Relaxed structures from a DFT study of these cases:
- an O vacancy with added N near the interface of amorphous SiO2 on amorphous InGaZnO4 (model 2)
- an O vacancy near the interface of amorphous SiO2 on amorphous InGaZnO4 (model 2)

They can include metastable forms and reference structures, such as a clean host or a free molecule. Learned potentials proposed many of the starting structures, and made any amorphous part.

A periodic cell (Ga20In20NO149Si35Zn20, charge +4, net moment 1 μB), relaxed in HSE06:
245
Lattice="11 0 0 0 11 0 0 0 26.7144" pbc="T T T"
In 0.054 9.058 0.02
Si 5.986 8.43 0.085
O 4.28 8.626 0.096
Zn 9.06 1.146 0.235
O 7.028 1.61 0.251
In 8.458 6.015 0.437
O 7.304 4.166 0.511
Zn 10.662 3.542 0.675
O 6.551 7.071 0.765
O 6.762 9.647 0.813
O 9.784 10.487 0.942
O 9.664 7.755 1.151
Zn 2.729 7.578 1.264
Ga 2.463 10.746 1.284
Zn 6.026 0.468 1.42
O 1.584 9.197 1.745
O 9.461 2.401 1.78
Zn 2.29 2.688 1.755
O 3.931 6.207 1.769
O 4.223 10.912 1.79
O 0.922 4.12 2.089
O 1.541 0.993 2.244
In 8.404 9.222 2.179
O 9.088 5.337 2.261
Zn 10.466 0.761 2.529
Zn 10.634 6.618 2.506
In 7.868 3.421 2.636
In 5.684 6.581 2.69
O 1.451 6.887 2.9
O 3.507 3.372 2.996
O 6.52 1.885 3.205
In 2.784 5.273 3.271
O 7.46 7.604 3.43
Ga 4.517 10.198 3.508
O 8.883 10.774 3.475
O 6.732 5.014 3.692
Ga 1.647 8.583 3.666
O 3.53 8.68 3.724
O 6.335 10.17 3.689
In 0.038 3.602 3.893
Zn 4.746 2.366 4.041
Ga 8.45 5.939 3.995
O 0.059 1.629 4.299
Ga 7.295 0.641 4.436
Zn 1.842 0.854 4.387
O 9.097 4.023 4.441
O 3.82 0.582 4.498
O 4.427 6.22 4.472
O 10.033 6.732 4.499
O 0.898 9.987 4.602
O 1.524 4.653 5.09
Zn 6.909 8.654 5.109
Zn 9.993 10.995 5.174
Ga 5.699 5.106 5.408
Ga 3.703 7.69 5.501
O 8.579 1.314 5.612
O 4.543 3.603 5.619
O 1.776 7.751 5.555
O 5.048 8.981 5.935
Ga 2.738 3.61 6.146
O 6.69 6.703 6.133
O 8.354 9.533 6.081
O 6.151 0.935 6.169
O 2.288 1.807 6.239
In 0.212 6.347 6.205
In 9.002 3.192 6.443
O 7.018 4.199 6.447
In 4.311 0.027 6.51
Ga 1.088 9.454 6.473
O 10.976 10.93 6.911
O 9.546 5.25 7.09
O 3.975 6.641 7.05
O 2.706 9.847 7.237
Zn 7.828 0.355 7.286
Zn 6.117 2.651 7.281
Ga 0.851 1.453 7.408
O 10.842 2.973 7.434
Ga 7.756 5.761 7.356
Zn 5.571 7.712 7.485
O 10.885 8.302 7.488
Ga 9.061 8.819 7.594
O 2.75 4.109 7.894
O 7.999 2.22 8.126
O 1.029 6.08 8.24
Ga 2.94 5.944 8.377
O 8.33 7.333 8.385
O 4.422 0.605 8.551
Zn 0.028 4.434 8.702
O 8.333 10.086 8.771
Zn 3.299 2.507 8.871
O 5.364 3.057 9.004
O 5.418 8.726 9.027
O 1.651 1.391 9.062
O 7.138 5.281 9.084
In 3.551 9.7 9.154
Ga 0.658 7.794 9.286
O 2.559 7.754 9.535
Ga 8.549 2.647 9.809
O 4.115 5.73 9.822
Ga 5.612 4.637 9.915
Ga 8.675 6.139 9.878
Zn 9.76 10.578 10.032
O 9.94 1.499 10.149
O 9.422 4.349 10.142
O 0.393 9.514 10.107
In 6.971 8.955 10.321
In 5.221 1.341 10.411
O 10.368 6.991 10.4
Ga 0.684 1.941 10.495
O 3.647 2.643 10.842
O 1.004 3.771 10.784
O 3.452 10.587 11.017
O 7.299 2.13 11.091
Ga 3.687 7.067 11.123
O 7.87 7.151 11.201
O 6.03 10.628 11.291
O 8.638 9.773 11.529
Ga 2.69 3.916 11.651
O 5.884 4.753 11.737
In 1.553 10.108 11.718
O 5.291 7.858 11.847
Zn 10.472 4.457 11.881
O 0.878 1.076 12.085
O 2.927 5.691 12.237
O 2.706 8.282 12.229
In 9.563 8.057 12.285
In 7.524 0.406 12.466
O 10.797 6.282 12.537
Zn 6.856 3.377 12.655
In 4.373 9.647 12.709
In 6.655 6.4 12.768
Zn 1.491 7.08 13.152
O 0.294 8.926 13.319
O 2.539 3.43 13.42
O 6.128 1.835 13.487
O 8.077 4.669 13.5
O 10.336 3.422 13.586
O 2.376 10.461 13.752
O 8.895 0.652 13.863
In 0.968 2.051 13.883
O 8.202 7.473 13.851
O 5.558 10.47 14.146
In 3.422 5.074 14.263
O 5.246 6.195 14.394
Si 1.099 9.817 14.469
Si 9.147 4.024 14.553
Si 5.568 0.971 14.749
O 0.115 0.03 14.93
O 2.123 6.534 15.039
Si 9.484 10.915 15.131
O 4.127 1.528 15.24
O 8.994 9.401 15.314
O 8.324 2.957 15.438
Si 8.164 8.036 15.373
O 4.009 8.228 15.577
O 1.616 2.42 15.733
O 9.842 5 15.667
Si 5.273 7.223 15.683
O 6.591 8.111 15.76
O 1.424 8.934 15.768
O 6.574 1.093 16.022
Si 2.508 7.782 16.036
Si 3.139 2.409 16.138
O 3.816 3.997 16.149
O 9.156 0.685 16.499
Si 7.967 1.769 16.47
O 8.825 7.169 16.546
O 5.038 6.231 16.94
Si 9.426 5.764 17.033
Si 4.655 4.735 17.39
O 2.554 7.542 17.62
O 3.177 1.988 17.686
O 5.97 3.894 17.674
O 8.343 4.958 17.919
O 7.946 2.323 17.983
O 10.652 6.09 18.048
Si 7.397 3.759 18.419
O 0.782 0.814 18.455
O 3.74 4.775 18.697
Si 2.061 1.804 18.815
Si 2.576 7.936 19.184
O 1.408 3.189 19.323
O 9.932 9.827 19.304
O 2.985 9.461 19.519
Si 10.93 0.088 19.608
Si 10.887 6.517 19.585
O 1.107 7.554 19.738
O 2.925 1.097 19.99
O 7.24 3.763 20.021
O 3.633 7.043 19.993
Si 3.813 5.463 20.162
O 9.626 7.387 20.189
O 9.955 1.098 20.443
O 0.121 5.181 20.491
Si 9.289 8.924 20.476
Si 2.595 10.634 20.567
Si 1.262 4.032 20.689
O 0.988 10.548 20.715
O 5.25 5.305 20.831
O 7.737 9.113 20.879
O 2.656 4.773 21.048
Si 6.528 4.468 21.265
O 7.598 5.56 21.842
Si 9.449 0.615 21.878
O 0.941 2.967 21.871
O 7.849 0.507 21.986
O 9.884 9.852 21.988
O 3.231 10.577 22.029
Si 7.237 9.997 22.178
O 6.045 3.381 22.345
O 5.667 9.922 22.317
O 9.402 7.497 22.786
Si 8.586 6.118 22.925
O 10.12 1.457 23.049
Si 4.453 10.71 23.042
Si 0.496 2.327 23.267
O 5 1.181 23.41
O 9.577 5.025 23.493
Si 9.483 8.975 23.478
O 7.944 9.479 23.559
Si 5.414 2.723 23.661
O 1.477 1.328 24.096
O 4.043 3.427 24.218
O 0.37 3.514 24.338
O 0.898 6.043 24.343
N 7.556 6.499 24.348
O 3.982 9.942 24.39
Si 10.735 4.947 24.62
O 3.314 7.347 24.605
O 10.396 9.172 24.724
O 6.557 2.962 24.803
Si 4.26 8.546 25.119
O 5.883 8.321 25.159
Si 2.132 6.454 25.311
O 8.128 7.062 25.271
Si 1.328 1.352 25.726
Si 3.549 3.628 25.744
O 2.822 5.07 25.878
O 10.114 4.988 26.125
O 10.896 1.836 26.297
O 2.459 2.487 26.307
O 1.737 10.883 26.295
Si 6.443 3.046 26.423
O 1.49 7.383 26.466
O 4.841 3.334 26.704

A periodic cell (Ga20In20O150Si35Zn20), relaxed in r2SCAN:
245
Lattice="11 0 0 0 11 0 0 0 26.7144" pbc="T T T"
Si 5.999 8.436 0.06
O 4.277 8.613 0.078
In 0.069 9.046 0.118
Zn 9.047 1.131 0.227
O 7.031 1.592 0.171
In 8.452 6.053 0.336
O 7.315 4.164 0.417
Zn 10.65 3.53 0.656
O 6.551 7.062 0.719
O 6.77 9.663 0.777
O 9.785 10.513 0.997
O 9.669 7.751 1.175
Zn 2.734 7.568 1.278
Ga 2.482 10.748 1.266
Zn 6.073 0.497 1.459
Zn 2.265 2.673 1.748
O 3.918 6.169 1.719
O 1.608 9.194 1.743
O 9.456 2.4 1.757
O 4.244 10.911 1.75
O 0.924 4.117 2.047
O 1.525 0.977 2.225
O 9.039 5.342 2.213
In 8.397 9.222 2.214
Zn 10.448 0.771 2.536
Zn 10.61 6.592 2.507
In 7.843 3.442 2.586
In 5.656 6.607 2.67
O 3.549 3.354 2.917
O 1.437 6.877 2.888
O 6.509 1.845 3.142
In 2.773 5.245 3.25
O 7.441 7.607 3.431
Ga 4.513 10.182 3.475
O 8.868 10.809 3.504
O 6.682 4.999 3.661
Ga 1.629 8.569 3.671
O 3.527 8.661 3.694
O 6.334 10.16 3.674
In 0.017 3.629 3.884
Zn 4.746 2.348 3.997
Ga 8.418 5.944 3.977
O 0.063 1.635 4.302
Ga 7.291 0.644 4.437
Zn 1.836 0.851 4.367
O 9.054 4.045 4.439
O 3.803 0.577 4.454
O 4.385 6.202 4.467
O 10.013 6.742 4.487
O 0.88 9.996 4.595
O 1.545 4.641 5.099
Zn 6.882 8.65 5.101
Zn 9.99 0.018 5.177
Ga 5.676 5.083 5.372
Ga 3.7 7.679 5.501
O 1.779 7.759 5.548
O 8.573 1.334 5.628
O 4.542 3.555 5.595
O 5.026 8.992 5.937
Ga 2.743 3.579 6.147
O 6.66 6.7 6.089
O 8.319 9.554 6.066
O 6.139 0.937 6.163
In 0.217 6.312 6.177
O 2.313 1.758 6.267
O 6.988 4.193 6.444
In 4.263 0.054 6.495
In 9.008 3.216 6.451
Ga 1.058 9.45 6.465
O 10.949 10.935 6.927
O 3.995 6.645 7.066
O 9.515 5.274 7.168
O 2.67 9.848 7.245
Zn 7.823 0.369 7.286
Zn 6.104 2.643 7.28
Ga 7.701 5.763 7.341
Ga 0.849 1.447 7.429
O 10.867 2.993 7.445
O 10.848 8.284 7.449
Zn 5.594 7.736 7.484
Ga 9.027 8.811 7.569
O 2.798 4.076 7.903
O 8.006 2.231 8.137
O 1.064 6.068 8.22
Ga 2.964 5.915 8.378
O 8.158 7.392 8.36
O 4.411 0.603 8.56
Zn 0.004 4.471 8.712
O 8.352 10.109 8.764
Zn 3.322 2.466 8.872
O 5.386 3.028 9.025
O 5.409 8.731 9.04
O 1.648 1.389 9.09
O 7.16 5.227 9.09
Ga 0.655 7.79 9.239
In 3.527 9.692 9.157
O 2.572 7.731 9.559
Ga 8.579 2.678 9.813
O 4.132 5.705 9.837
Ga 8.696 6.149 9.816
Ga 5.629 4.612 9.937
O 0.495 9.552 10.026
Zn 9.828 10.55 9.988
O 9.94 1.484 10.165
O 9.466 4.36 10.167
O 10.31 7.045 10.239
In 7.03 8.924 10.284
In 5.239 1.299 10.437
Ga 0.673 1.977 10.513
O 1.025 3.8 10.819
O 3.649 2.604 10.853
O 3.497 10.592 11.041
O 7.338 2.138 11.105
Ga 3.68 7.075 11.122
O 7.873 7.104 11.183
O 6.094 10.591 11.325
O 8.738 9.722 11.505
Ga 2.728 3.913 11.644
In 1.569 10.111 11.722
O 5.865 4.716 11.776
Zn 10.566 4.668 11.905
O 5.29 7.837 11.856
O 0.892 1.087 12.093
O 2.944 5.689 12.232
In 9.657 7.932 12.235
O 2.704 8.271 12.284
In 7.662 0.393 12.399
Zn 6.898 3.363 12.671
In 4.41 9.634 12.731
In 6.681 6.396 12.762
O 10.769 6.286 12.863
Zn 1.45 7.052 13.161
O 0.306 9.054 13.301
O 2.606 3.417 13.426
O 6.185 1.794 13.479
O 8.071 4.71 13.526
O 10.339 3.43 13.587
O 8.163 7.563 13.833
O 2.44 10.512 13.784
O 8.965 0.694 13.867
In 0.974 2.09 13.875
In 3.47 5.099 14.232
O 5.562 10.437 14.22
O 5.291 6.227 14.421
Si 9.175 4.064 14.548
Si 1.146 9.861 14.468
Si 5.608 0.958 14.75
O 0.176 0.071 14.993
O 2.182 6.515 15.09
Si 9.539 10.957 15.144
O 4.171 1.546 15.245
O 8.305 3.004 15.424
Si 8.184 8.086 15.357
O 9.012 9.459 15.355
O 4.044 8.256 15.613
O 1.642 2.468 15.734
O 9.871 4.98 15.721
Si 5.313 7.254 15.706
O 6.625 8.15 15.823
O 1.453 8.937 15.754
O 6.603 1.108 16.04
Si 2.538 7.788 16.04
Si 3.172 2.437 16.119
O 3.875 4.014 16.136
O 9.201 0.757 16.5
Si 7.99 1.817 16.464
O 8.877 7.199 16.505
Si 9.436 5.799 17.044
O 5.094 6.251 16.967
Si 4.656 4.764 17.399
O 2.57 7.559 17.633
O 3.188 2.024 17.676
O 5.935 3.908 17.801
O 8.3 5.031 17.914
O 7.966 2.382 17.979
O 10.632 6.126 18.097
O 0.769 0.848 18.411
Si 7.411 3.804 18.455
O 3.656 4.838 18.647
Si 2.043 1.833 18.784
Si 2.591 7.957 19.192
O 9.908 9.839 19.221
O 1.397 3.226 19.294
O 3.005 9.489 19.494
Si 10.881 0.115 19.558
Si 10.875 6.563 19.639
O 1.136 7.561 19.765
O 2.92 1.135 19.963
O 3.66 7.071 20.007
O 7.336 3.801 20.068
Si 3.798 5.478 20.13
O 9.656 7.45 20.26
O 9.93 1.163 20.38
O 0.116 5.199 20.514
Si 9.307 9.013 20.522
Si 2.582 10.666 20.533
O 0.982 10.581 20.641
Si 1.255 4.042 20.682
O 5.257 5.255 20.727
O 7.71 9.098 20.879
O 2.655 4.79 21.035
Si 6.487 4.41 21.287
Si 9.444 0.578 21.82
O 0.98 2.948 21.844
O 9.848 9.954 21.805
O 7.826 0.523 21.991
O 3.224 10.584 21.99
O 7.431 5.455 22.079
O 5.892 3.255 22.236
Si 7.266 9.99 22.189
O 5.673 9.915 22.294
O 9.194 7.451 22.896
O 10.109 1.476 22.98
Si 4.441 10.656 23.024
Si 8.461 6.027 23.132
Si 0.493 2.294 23.232
O 4.95 1.121 23.466
O 9.599 4.958 23.452
Si 5.355 2.673 23.631
O 7.864 9.516 23.634
O 1.462 1.274 24.058
Si 9.027 8.521 24.129
O 3.993 3.401 24.181
O 0.429 3.493 24.304
O 0.903 6.028 24.324
O 3.924 9.86 24.337
O 7.556 6.333 24.519
Si 10.749 4.91 24.587
O 3.331 7.273 24.605
O 6.533 2.97 24.718
O 10.235 9.12 24.924
O 5.884 8.318 25.13
Si 4.257 8.498 25.108
O 8.378 7.348 25.244
Si 2.126 6.415 25.323
Si 1.308 1.306 25.694
Si 3.526 3.582 25.727
O 2.79 5.015 25.88
O 10.122 4.958 26.088
O 10.877 1.808 26.252
O 2.453 2.427 26.271
O 1.728 10.843 26.276
Si 6.452 3.037 26.354
O 1.503 7.348 26.477
O 4.843 3.297 26.65
